Relaxed structures from a DFT study of these cases:
- (cyclopentadienyl)tris(dimethylamido)hafnium adsorbed on Ru(0001), with a full layer of H in fcc hollows
- the reaction HfCp(NMe2)3 → C11H22HfN3* + H* (by C-H scission; HfCp(NMe2)3 = (cyclopentadienyl)tris(dimethylamido)hafnium) on Ru(0001), with a full layer of H in fcc hollows
- the reaction HfCp(NMe2)3 → Hf(NMe2)3* + C5H5* (HfCp(NMe2)3 = (cyclopentadienyl)tris(dimethylamido)hafnium) on Ru(0001), with a full layer of H in fcc hollows
- the reaction HfCp(NMe2)3 → Hf(C5H5)(NMe2)2* + NMe2* (HfCp(NMe2)3 = (cyclopentadienyl)tris(dimethylamido)hafnium) on Ru(0001), with a full layer of H in fcc hollows

They can include metastable forms and reference structures, such as a clean host or a free molecule. Learned potentials proposed many of the starting structures, and made any amorphous part.

A slab (C11H39HfN3Ru64), relaxed in r2SCAN+rVV10 with the first 32 atoms held:
118
Lattice="10.788 0 0 -5.394 9.3427 0 0 0 30" pbc="T T F"
Ru 0 1.557 6
Ru 2.697 1.557 6
Ru 5.394 1.557 6
Ru 8.091 1.557 6
Ru -1.348 3.893 6
Ru 1.348 3.893 6
Ru 4.045 3.893 6
Ru 6.743 3.893 6
Ru -2.697 6.228 6
Ru 0 6.228 6
Ru 2.697 6.228 6
Ru 5.394 6.228 6
Ru -4.045 8.564 6
Ru -1.348 8.564 6
Ru 1.348 8.564 6
Ru 4.045 8.564 6
Ru 1.348 0.779 8.126
Ru 4.045 0.779 8.126
Ru 6.743 0.779 8.126
Ru 9.44 0.779 8.126
Ru 0 3.114 8.126
Ru 2.697 3.114 8.126
Ru 5.394 3.114 8.126
Ru 8.091 3.114 8.126
Ru -1.348 5.45 8.126
Ru 1.348 5.45 8.126
Ru 4.045 5.45 8.126
Ru 6.743 5.45 8.126
Ru -2.697 7.786 8.126
Ru 0 7.786 8.126
Ru 2.697 7.786 8.126
Ru 5.394 7.786 8.126
Ru -0.009 1.562 10.239
Ru 2.697 1.557 10.235
Ru 5.397 1.559 10.229
Ru 1.344 3.892 10.233
Ru 4.043 3.896 10.226
Ru 6.748 3.891 10.244
Ru -2.698 6.228 10.236
Ru -0.003 6.229 10.228
Ru 2.697 6.228 10.22
Ru 5.39 6.228 10.231
Ru -4.048 8.568 10.233
Ru -1.352 8.566 10.228
Ru 1.344 8.57 10.23
Ru 4.041 8.566 10.225
Ru 8.088 1.57 10.253
Ru -1.361 3.891 10.251
Ru 1.334 0.787 12.337
Ru 6.736 0.771 12.324
Ru 9.447 0.761 12.335
Ru 0.012 3.111 12.342
Ru 2.695 3.124 12.333
Ru 5.375 3.121 12.33
Ru 1.353 5.445 12.33
Ru -1.346 5.461 12.323
Ru 4.041 5.451 12.337
Ru 6.729 5.464 12.33
Ru 2.702 7.784 12.326
Ru 5.385 7.785 12.335
Ru 4.04 0.781 12.363
Ru -2.708 7.788 12.354
Ru -0.001 7.787 12.369
Ru 8.097 3.112 12.547
H -1.265 2.265 13.321
H 6.635 2.318 13.328
H 0.021 4.708 13.343
H -2.692 4.783 13.329
H 2.7 9.314 13.345
H 2.708 0.04 13.397
H 1.358 2.333 13.37
H 4.058 2.324 13.357
H 2.689 4.68 13.383
H 5.393 4.657 13.382
H -1.329 7.008 13.398
H 1.33 7.003 13.353
H 4.035 7.008 13.381
H 6.719 7.027 13.352
H -5.384 9.338 13.376
H -0.007 9.318 13.416
C 8.147 3.102 14.958
H 7.305 3.778 15.055
H 2.643 1.843 15.236
Hf -1.257 8.504 15.208
H 7.086 1.158 15.285
H -0.875 4.477 15.29
H 6.625 6.103 15.31
H 1.695 8.355 15.303
C 7.998 1.726 15.398
C -1.309 3.496 15.408
H 5.722 8.313 15.546
H -2.45 5.812 15.625
H 3.915 2.958 15.722
H 1.994 6.679 15.748
N -3.051 7.814 15.84
C -3.312 6.396 15.945
C 9.165 1.309 15.982
C 3.38 2.042 16.016
C -0.702 2.415 15.991
H 1.348 0.308 16.084
C 1.492 7.604 16.07
N 4.295 0.931 16.19
N 0.066 7.394 16.25
C -4.221 8.582 16.198
H 9.363 0.321 16.373
H 0.305 2.394 16.383
H 2.843 2.255 16.953
H 7.233 6.111 16.98
H 1.962 7.939 17.006
H 5.757 2.134 17.129
H 0.291 5.48 17.12
H -4.523 8.388 17.237
C 5.193 1.208 17.299
C -0.172 6.454 17.329
H 5.908 0.399 17.44
H -1.236 6.296 17.491
H 4.626 1.333 18.233
H 0.263 6.828 18.267
